Orthorhombic BeHg3S2Se2 from first principles

This crystal was modelled from Be2SSe (P-4m2; itself a constructed crystal) by replacing 75% of the Be by Hg in an ordered pattern.

We optimised the atoms and lattice with plane-wave r2SCAN in our DFT code, keeping the symmetry. We then ran G0W0@HSE06 (VASP) on the result. For comparison we relaxed it with PBEsol (our DFT code).

Computing times, on virtual CPUs of a shared AMD EPYC server
Method | k-points | One run
r2SCAN (our DFT code) | 5×5×5 | 81 s on 1 CPU
r2SCAN (VASP) | 5×5×5 | not given
PBEsol (our DFT code) | 5×5×5 | 52 s on 1 CPU
r2SCAN+D3(BJ) (VASP) | 5×5×5 | not given
B3PW91 (VASP) | 3×3×3 | not given
HSE06 (our DFT code) | 3×3×3 | 80 s on 1 CPU
HSE06 (VASP) | 3×3×3 | not given
G0W0@HSE06 (VASP) | 3×3×3 | not given
evGW0@PBEsol (VASP) | 3×3×3 | not given
One run is the wall time to compute the 8-atom cell from scratch, at fixed geometry with those k-points, plus any analysis of its bands, orbitals and charges, which differs between methods. Semilocal runs correct the energies, forces and stresses of B3PW91 (VASP), HSE06 (our DFT code) and HSE06 (VASP) for a coarse k-mesh, and a single run's time leaves them out.

The G0W0@HSE06 gap is rough, as its basis and k-mesh aren't fully converged. Spin-orbit coupling is left out of the properties listed below, though the crystal holds Hg.

{"space_group": "Fmm2 (No. 42)", "abc_angstrom": [8.151, 8.265, 11.43], "angles": [90, 90, 90], "sites": [["Hg", "8b", 0.25, 0.25, 0.3826], ["Be", "4a", 0, 0, 0.6088], ["Hg", "4a", 0, 0, 0.1347], ["S", "8d", 0.2812, 0, 0.0119], ["Se", "8c", 0, 0.2855, 0.2337]]}

Band gap (eV): r2SCAN gives 0.53, G0W0@HSE06 gives 1.23, PBEsol gives 0.16
Volume per atom (Å³): r2SCAN gives 24.06, PBEsol gives 23.46
Bulk modulus (GPa): PBEsol gives 62
Harmonic-mean electron mass (m_e): r2SCAN gives 0.069
Harmonic-mean hole mass (m_e): r2SCAN gives 0.14
Shear modulus (GPa): PBEsol gives 21

In r2SCAN the gap is direct in this ordered cell; the valence edge is mainly Se p and S p. The self-consistent evGW0@PBEsol in the program VASP gives a band gap of 0.75 eV.

At 0 K, r2SCAN finds no imaginary vibration at the zone centre. Its r2SCAN energy of mixing from Be2SSe and Hg2SSe in the P-4m2 structure is +21 meV/atom.